Relaxed crystal structures

MnFe2O4 (Pc), relaxed in r2SCAN+U:
{"group": "Pn", "cell": {"a": 6.715, "b": 5.6, "c": 5.309, "beta": 90.2}, "sites": [["Fe", "2a", 0.125, 0.829, 0], ["Fe", "2a", 0.3734, 0.3247, -0.0007], ["Mn", "2a", 0.1199, 0.1733, 0.4969], ["O", "2a", 0.0866, 0.8363, 0.3486], ["O", "2a", 0.3873, 0.2739, 0.348], ["O", "2a", 0.1603, 0.1412, 0.8779], ["O", "2a", 0.3574, 0.651, 0.9323]]}

Co3MnO4 (Pmn21), relaxed in r2SCAN+U:
{"group": "Pmn2_1", "cell": {"a": 6.55, "b": 5.67, "c": 5.281}, "sites": [["Mn", "2a", 0, 0.8347, 0], ["Co", "2a", 0, 0.1696, 0.4982], ["Co", "4b", 0.2498, 0.3346, -0.0018], ["O", "2a", 0, 0.8344, 0.3863], ["O", "2a", 0, 0.1739, 0.8755], ["O", "4b", 0.246, 0.3357, 0.3758]]}
